Relaxed crystal structures

GdCo3Ga2 (P6/mmm), relaxed in r2SCAN:
{"group": "P6/mmm", "cell": {"a": 8.815, "c": 3.999}, "sites": [["Gd", "1a", 0, 0, 0], ["Gd", "2d", "1/3", "2/3", 0.5], ["Co", "3f", 0.5, 0, 0], ["Co", "6l", 0.1848, 0.3696, 0], ["Ga", "6k", 0.3077, 0, 0.5]]}

GdCo2In (Pmma), relaxed in r2SCAN:
{"group": "Pmma", "cell": {"a": 5.023, "b": 4, "c": 7.334}, "sites": [["Gd", "2e", 0.25, 0, 0.2902], ["Co", "2b", 0, 0.5, 0], ["Co", "2e", 0.25, 0, 0.9185], ["In", "2f", 0.25, 0.5, 0.6503]]}

GdYCo4B4 (P4/mmm), relaxed in r2SCAN:
{"group": "P4/mmm", "cell": {"a": 3.535, "c": 9.507}, "sites": [["Gd", "1a", 0, 0, 0], ["Y", "1d", 0.5, 0.5, 0.5], ["Co", "4i", 0, 0.5, 0.2524], ["B", "2g", 0, 0, 0.3459], ["B", "2h", 0.5, 0.5, 0.1591]]}

GdZrCo4B4 (P4/mmm), relaxed in r2SCAN:
{"group": "P4/mmm", "cell": {"a": 3.499, "c": 9.086}, "sites": [["Gd", "1a", 0, 0, 0], ["Zr", "1d", 0.5, 0.5, 0.5], ["Co", "4i", 0, 0.5, 0.268], ["B", "2g", 0, 0, 0.3875], ["B", "2h", 0.5, 0.5, 0.168]]}

GdCo3ZnB (P6/mmm), relaxed in r2SCAN:
{"group": "P6/mmm", "cell": {"a": 5.107, "c": 6.829}, "sites": [["Gd", "1a", 0, 0, 0], ["Gd", "1b", 0, 0, 0.5], ["Co", "6i", 0.5, 0, 0.2956], ["Zn", "2c", "1/3", "2/3", 0], ["B", "2d", "1/3", "2/3", 0.5]]}
